Relaxed surfaces of Pb3CaSe3O (P4/mmm)

Miller indices refer to the conventional cell with roughly a = 5.9 Å, c = 6.0 Å. A slab's termination, or an adsorbate's site, needn't be the most stable one. Unless it was free, the lattice is the bulk crystal's, which may come from another functional.

A (221) slab (6 Ca, 6 O, 18 Pb and 18 Se atoms), relaxed in r2SCAN+rVV10 with the first 16 atoms held:
48
Lattice="8.3528 0 0 4.1764 12.6447 0 0 0 25.8605" pbc="T T F"
Pb 2.088 0.747 11.452
Pb 6.265 0.747 11.452
Se 4.176 7.07 11.452
O 8.353 7.07 11.452
Se 2.088 3.564 12.438
Se 6.265 3.564 12.438
Pb 4.176 9.886 12.438
Ca 8.353 9.886 12.438
O 4.176 0.058 13.423
Se 8.353 0.058 13.423
Pb 6.265 6.38 13.423
Pb 10.441 6.38 13.423
Ca 4.176 2.874 14.409
Pb 8.353 2.874 14.409
Se 6.265 9.196 14.409
Se 10.441 9.196 14.409
Se 8.353 8.478 7.226
Pb 1.772 1.969 7.787
Pb 6.581 1.969 7.787
O 4.176 9.065 8.203
Pb 8.353 11.005 8.151
Se 1.874 4.6 8.416
Se 6.478 4.6 8.416
Ca 4.176 11.203 8.706
O 8.353 0.939 8.928
Pb 6.004 7.927 8.938
Pb 10.702 7.927 8.938
Se 4.176 1.399 9.356
Pb 4.176 4.312 10.136
Se 6.46 10.578 10.294
Se 10.245 10.578 10.294
Ca 8.353 5.091 10.642
Pb 6.547 12.013 15.181
Pb 10.158 12.013 15.181
O 4.176 5.076 15.384
Se 8.353 5.615 15.608
O 4.176 11.463 16.508
Se 2.104 2.086 16.551
Se 6.248 2.086 16.551
Ca 4.176 9.287 16.571
Pb 8.353 8.521 16.855
Pb 2.507 5.281 17.096
Pb 5.846 5.281 17.096
Se 8.353 11.463 17.603
Ca 8.353 0.478 17.667
Se 6.045 7.79 18.227
Se 10.66 7.79 18.227
Pb 4.176 1.44 18.33

A (110) slab (3 Ca, 3 O, 9 Pb and 9 Se atoms), relaxed in r2SCAN+rVV10 with the first 12 atoms held:
24
Lattice="5.9675 0 0 0 8.3528 0 0 0 27.5491" pbc="T T F"
Se 0 2.088 11.686
Pb 2.984 2.088 11.686
Se 0 6.265 11.686
Pb 2.984 6.265 11.686
Pb 0 0 13.775
Se 2.984 0 13.775
Ca 0 4.176 13.775
O 2.984 4.176 13.775
Se 0 2.088 15.863
Pb 2.984 2.088 15.863
Se 0 6.265 15.863
Pb 2.984 6.265 15.863
Se 0 1.555 7.588
Pb 2.984 1.309 8.113
Pb 0 3.804 9.264
Se 2.984 3.952 9.292
Ca 0 0.005 9.871
O 2.984 0.253 10.103
O 2.984 0.253 17.447
Ca 0 0.005 17.678
Pb 0 3.804 18.285
Se 2.984 3.952 18.257
Pb 2.984 1.309 19.436
Se 0 1.555 19.961

A (100) slab (3 Ca, 3 O, 9 Pb and 9 Se atoms), relaxed in r2SCAN+rVV10 with the first 8 atoms held:
24
Lattice="5.9063 0 0 0 5.9675 0 0 0 29.7857" pbc="T T F"
Pb 0 0 13.416
Se 2.953 0 13.416
Se 0 2.984 13.416
Pb 2.953 2.984 13.416
Se 0 0 16.369
Ca 2.953 0 16.369
Pb 0 2.984 16.369
O 2.953 2.984 16.369
Pb 0 0 7.347
Se 0 2.984 7.465
Se 2.953 0 7.662
Pb 2.953 2.984 8.177
Se 0 0 10.337
Pb 0 2.984 10.369
Ca 2.953 0 10.483
O 2.953 2.984 10.455
Se 2.953 0 19.315
Pb 0 0 19.406
Se 0 2.984 19.526
Pb 2.953 2.984 19.566
O 2.953 2.984 21.848
Ca 2.953 0 22.103
Pb 0 2.984 22.287
Se 0 0 22.497

A (111) slab (3 Ca, 3 O, 9 Pb and 9 Se atoms), relaxed in r2SCAN+rVV10 with the first 12 atoms held:
24
Lattice="8.3528 0 0 4.1764 7.2838 0 0 0 25.285" pbc="T T F"
Pb 2.088 1.247 10.932
Pb 6.265 1.247 10.932
Ca 4.176 4.889 10.932
Pb 8.353 4.889 10.932
Se 4.176 0.05 12.642
O 8.353 0.05 12.642
Se 6.265 3.692 12.642
Se 10.441 3.692 12.642
Pb 4.176 2.494 14.353
Ca 8.353 2.494 14.353
Pb 6.265 6.136 14.353
Pb 10.441 6.136 14.353
Pb 12.361 7.251 7.636
Pb 5.491 3.301 8.121
Se 8.204 2.504 8.909
Se 6.122 5.995 9.012
Se 10.439 6.075 9.174
O 4.578 2.801 10
O 8.81 5.035 15.862
Se 6.22 1.229 16.095
Se 4.219 4.883 16.195
Se 1.936 1.371 16.261
Ca 8.311 6.892 16.918
Pb 10.237 3.986 17.313
